Relaxed surfaces of NaTlO2 (R-3m)

Miller indices refer to the conventional cell with roughly a = 3.4 Å, c = 16.5 Å. A slab's termination, or an adsorbate's site, needn't be the most stable one. Unless it was free, the lattice is the bulk crystal's, which may come from another functional.

A (10-14) slab (7 Na, 14 O and 7 Tl atoms), relaxed in r2SCAN:
28
Lattice="3.3663 0 0 0 6.7138 0 0 0 29.2336" pbc="T T F"
Na 1.683 1.669 7.449
O 0 3.486 7.421
Tl 1.683 4.928 7.526
O 0 6.502 7.53
O 1.683 5.127 9.829
O 1.683 1.542 9.908
Na 0 3.334 9.881
Tl 0 6.684 9.858
O 0 0.108 12.167
Tl 1.683 1.666 12.236
Na 1.683 5.026 12.242
O 0 3.233 12.311
O 1.683 1.789 14.546
Na 0 0 14.617
Tl 0 3.357 14.617
O 1.683 4.925 14.688
O 0 3.481 16.923
Na 1.683 1.687 16.991
Tl 1.683 5.048 16.997
O 0 6.606 17.066
O 1.683 5.172 19.325
Tl 0 0.03 19.375
O 1.683 1.587 19.405
Na 0 3.38 19.353
O 0 0.212 21.704
Tl 1.683 1.786 21.707
O 0 3.228 21.812
Na 1.683 5.045 21.784

A (10-17) slab (14 Na, 28 O and 14 Tl atoms), relaxed in r2SCAN:
56
Lattice="6.7326 0 0 -1.6831 8.7314 0 0 0 27.6141" pbc="T T F"
Na 5.062 8.294 7.473
O -0.041 6.816 7.989
O 3.436 6.812 7.986
Tl 1.684 5.423 8.376
Tl 5.051 5.301 8.471
O 0.022 3.933 8.7
O 3.323 3.946 8.725
Na 1.699 2.326 9.274
Na 5.015 2.288 9.274
O 0 0.55 9.641
O 3.37 0.581 9.833
Tl 0.016 7.76 10.116
Tl 3.356 7.755 10.118
O 1.685 6.255 10.542
O 5.053 6.261 10.574
Na 0.017 4.561 11.111
Na 3.347 4.561 11.116
O 1.669 2.841 11.624
O 5.061 2.845 11.608
Tl -0.001 1.308 11.945
Tl 3.367 1.305 11.984
O -0.023 8.525 12.312
O 3.391 8.523 12.319
Na 1.674 6.82 12.895
Na 5.059 6.822 12.893
O 0.006 5.115 13.462
O 3.36 5.111 13.468
Tl 1.672 3.577 13.817
Tl 5.06 3.59 13.797
O 3.372 2.056 14.146
O -0.006 2.052 14.152
Na 1.673 0.345 14.721
Na 5.059 0.347 14.719
O 1.658 7.375 15.295
O 5.072 7.374 15.302
Tl 3.366 5.862 15.63
Tl 0.001 5.859 15.669
O 1.671 4.322 16.006
O 5.063 4.326 15.99
Na -0.017 2.606 16.503
Na 3.386 2.606 16.498
O 1.68 0.906 17.04
O 5.047 0.912 17.072
Tl 1.693 8.144 17.496
Tl 5.033 8.138 17.498
O 3.362 6.586 17.781
O 0 6.617 17.973
Na 5.033 4.841 18.34
Na 1.717 4.879 18.34
O -0.022 3.234 18.914
O 3.41 3.221 18.889
Tl 1.682 1.866 19.143
Tl 5.049 1.744 19.238
O 0.041 0.351 19.625
O 3.297 0.355 19.628
Na -0.013 7.605 20.141
